Relaxed structures: F-43m GaAs(110) on Cmcm BaCu4S3(011)

3 cells of GaAs(110) on 1 of BaCu4S3(011), with [1-10] along [100]; the film is strained by +3.1% and −1.7% in the plane and −0.7% along its normal. The learned potential PET-MAD placed the film on the substrate, for up to three pairs of terminations. DFT then relaxed up to 6 Å on each side of the interface, with the rest of the substrate held and the rest of the film rigid, and the same atoms of each slab alone.

The interface (36 As, 12 Ba, 48 Cu, 36 Ga and 36 S atoms), relaxed in r2SCAN+rVV10:
168
Lattice="3.9271 0 0 0 17.4727 0 0 0 60.48" pbc="T T F"
S 1.961 13.079 6.621
Cu 1.958 15.527 6.644
S 3.926 16.684 6.564
Cu 3.924 14.066 6.741
S 0.043 3.868 7.032
Cu 0.033 6.077 7.221
Cu 2.007 4.534 7.763
Ba 1.966 1.136 8.086
S 0.027 7.955 8.284
Ba 1.986 10.475 8.402
Cu 1.956 13.907 8.749
Cu 0.002 15.836 8.703
Cu 1.991 6.909 8.892
Cu 0.062 4.926 9.347
S 0.017 12.422 9.809
S 1.965 15.871 9.852
S 0.005 1.511 10.514
S 2.015 5.187 10.595
Cu 1.98 12.669 11.063
Cu 3.885 3.587 11.314
Cu 0.01 10.682 11.3
S 1.973 9.51 11.437
Cu 1.964 1.686 11.643
Ba 0 7.228 12.199
Ba 0 16.042 12.254
Cu 1.964 4.112 12.811
S 1.964 13.684 13.047
Cu 0 12.591 13.175
Cu 0 2.18 13.285
Cu 1.964 10.878 13.258
S 1.964 0.769 13.809
S 0 4.357 13.884
S 1.964 7.269 14.687
S 0 10.856 14.762
Cu 0 0.747 15.313
Cu 1.964 9.445 15.286
Cu 1.964 16.507 15.396
S 0 15.414 15.524
Cu 0 7.514 15.76
Ba 1.964 13.056 16.317
Ba 1.964 4.397 16.372
Cu 0 9.939 16.928
S 0 2.039 17.164
Cu 1.964 0.946 17.292
Cu 1.964 8.008 17.402
Cu 0 16.706 17.375
S 0 6.597 17.926
S 1.964 10.184 18.002
S 0 13.096 18.804
S 1.964 16.683 18.88
Cu 1.964 6.575 19.43
Cu 0 15.273 19.403
Cu 0 4.862 19.513
S 1.964 3.768 19.641
Cu 1.964 13.341 19.877
Ba 0 1.411 20.434
Ba 0 10.225 20.489
Cu 1.964 15.767 21.046
S 1.964 7.867 21.282
Cu 0 6.774 21.409
Cu 1.964 5.06 21.492
Cu 0 13.835 21.519
S 1.964 12.425 22.043
S 0 16.012 22.119
S 1.964 1.451 22.921
S 0 5.038 22.997
Cu 1.964 3.627 23.52
Cu 0 12.402 23.548
Cu 1.964 10.689 23.631
S 0 9.596 23.758
Cu 0 1.696 23.994
Ba 1.964 7.238 24.551
Ba 1.964 16.052 24.606
Cu 3.906 4.105 25.154
Cu 2.033 12.644 25.434
S 0.057 13.724 25.383
Cu 0.181 10.903 25.595
Cu 1.974 2.072 25.779
S 0.001 0.791 26.225
S 1.939 4.278 26.245
S 3.89 7.125 26.935
S 2.032 10.931 27.043
Cu 3.552 9.278 27.342
Cu 0.001 16.502 27.797
Cu 1.966 0.57 27.87
S 1.964 15.475 27.916
Cu 1.89 7.491 27.997
Ba 3.925 13.156 28.621
Ba 3.894 4.222 28.703
Cu 1.714 9.9 29.065
Cu 3.857 7.971 29.535
S 1.915 1.76 29.785
Cu 3.882 0.443 30.07
S 3.717 10.272 30.113
Cu 1.918 16.263 30.116
S 1.887 6.797 30.193
Ga 1.933 13.902 31.329
As 3.885 15.805 31.514
As 3.867 4.019 31.908
Ga 1.905 2.622 32.13
Ga 1.878 8.031 32.169
As 3.838 9.516 32.264
As 1.901 12.808 33.724
Ga 3.874 16.925 33.724
As 1.909 0.907 33.849
Ga 3.863 11.378 33.945
Ga 3.856 5.216 33.977
As 1.89 6.654 34.101
Ga 1.901 2.345 35.846
As 3.865 9.75 35.835
Ga 1.901 14.086 35.842
As 3.865 15.548 35.81
As 3.863 3.796 35.93
Ga 1.901 8.284 35.913
As 1.901 0.96 37.847
Ga 3.864 5.321 37.847
As 1.901 6.784 37.847
Ga 3.864 11.145 37.847
As 1.901 12.609 37.847
Ga 3.864 16.969 37.847
Ga 1.901 2.409 39.83
As 3.865 3.872 39.83
Ga 1.901 8.233 39.83
As 3.865 9.696 39.83
Ga 1.901 14.057 39.83
As 3.865 15.521 39.83
As 1.901 0.96 41.814
Ga 3.864 5.321 41.814
As 1.901 6.784 41.814
Ga 3.864 11.145 41.814
As 1.901 12.609 41.814
Ga 3.864 16.969 41.814
Ga 1.901 2.409 43.798
As 3.865 3.872 43.798
Ga 1.901 8.233 43.798
As 3.865 9.696 43.798
Ga 1.901 14.057 43.798
As 3.865 15.521 43.798
As 1.901 0.96 45.782
Ga 3.864 5.321 45.782
As 1.901 6.784 45.782
Ga 3.864 11.145 45.782
As 1.901 12.609 45.782
Ga 3.864 16.969 45.782
Ga 1.901 2.409 47.765
As 3.865 3.872 47.765
Ga 1.901 8.233 47.765
As 3.865 9.696 47.765
Ga 1.901 14.057 47.765
As 3.865 15.521 47.765
Ga 3.867 5.334 49.732
Ga 3.867 11.158 49.732
Ga 3.867 16.982 49.732
As 1.903 0.983 49.763
As 1.903 6.808 49.763
As 1.903 12.632 49.763
As 3.87 3.858 51.715
As 3.87 9.683 51.715
As 3.87 15.507 51.715
Ga 1.907 2.394 51.814
Ga 1.907 8.218 51.814
Ga 1.907 14.043 51.814
Ga 3.865 5.725 53.256
Ga 3.865 11.549 53.256
Ga 3.865 17.373 53.256
As 1.902 1.119 53.935
As 1.902 6.944 53.935
As 1.902 12.768 53.935

The strained slab of F-43m GaAs(110) alone (36 As and 36 Ga atoms), relaxed in r2SCAN+rVV10:
72
Lattice="3.9271 0 0 0 17.4727 0 0 0 35.84" pbc="T T F"
As 3.863 4.022 6.791
As 3.864 9.845 6.791
As 3.865 15.67 6.792
Ga 1.899 2.804 7.469
Ga 1.899 8.627 7.469
Ga 1.9 14.452 7.469
Ga 3.87 5.295 8.911
Ga 3.869 11.12 8.911
Ga 3.869 16.944 8.911
As 1.905 0.935 9.009
As 1.905 6.76 9.01
As 1.904 12.584 9.009
Ga 1.902 2.41 10.992
As 3.865 3.884 10.963
Ga 1.902 8.235 10.993
As 3.865 9.709 10.963
Ga 1.902 14.059 10.993
As 3.865 15.533 10.963
As 1.9 0.949 12.96
Ga 3.863 5.31 12.96
As 1.9 6.773 12.96
Ga 3.863 11.134 12.96
As 1.9 12.597 12.96
Ga 3.863 16.958 12.96
Ga 1.899 2.398 14.944
As 3.863 3.861 14.944
Ga 1.899 8.222 14.944
As 3.863 9.685 14.944
Ga 1.899 14.046 14.944
As 3.863 15.51 14.944
As 1.9 0.949 16.927
Ga 3.863 5.31 16.927
As 1.9 6.773 16.927
Ga 3.863 11.134 16.927
As 1.9 12.597 16.927
Ga 3.863 16.958 16.927
Ga 1.899 2.398 18.911
As 3.863 3.861 18.911
Ga 1.899 8.222 18.911
As 3.863 9.685 18.911
Ga 1.899 14.046 18.911
As 3.863 15.51 18.911
As 1.9 0.949 20.895
Ga 3.863 5.31 20.895
As 1.9 6.773 20.895
Ga 3.863 11.134 20.895
As 1.9 12.597 20.895
Ga 3.863 16.958 20.895
Ga 1.899 2.398 22.879
As 3.863 3.861 22.879
Ga 1.899 8.222 22.879
As 3.863 9.685 22.879
Ga 1.899 14.046 22.879
As 3.863 15.51 22.879
Ga 3.865 5.323 24.846
Ga 3.865 11.147 24.846
Ga 3.865 16.971 24.846
As 1.902 0.972 24.876
As 1.902 6.796 24.876
As 1.902 12.621 24.876
As 3.868 3.847 26.829
As 3.868 9.671 26.829
As 3.868 15.496 26.829
Ga 1.906 2.383 26.928
Ga 1.906 8.207 26.928
Ga 1.906 14.031 26.928
Ga 3.863 5.714 28.37
Ga 3.863 11.538 28.37
Ga 3.863 17.362 28.37
As 1.901 1.108 29.049
As 1.901 6.933 29.049
As 1.901 12.757 29.049
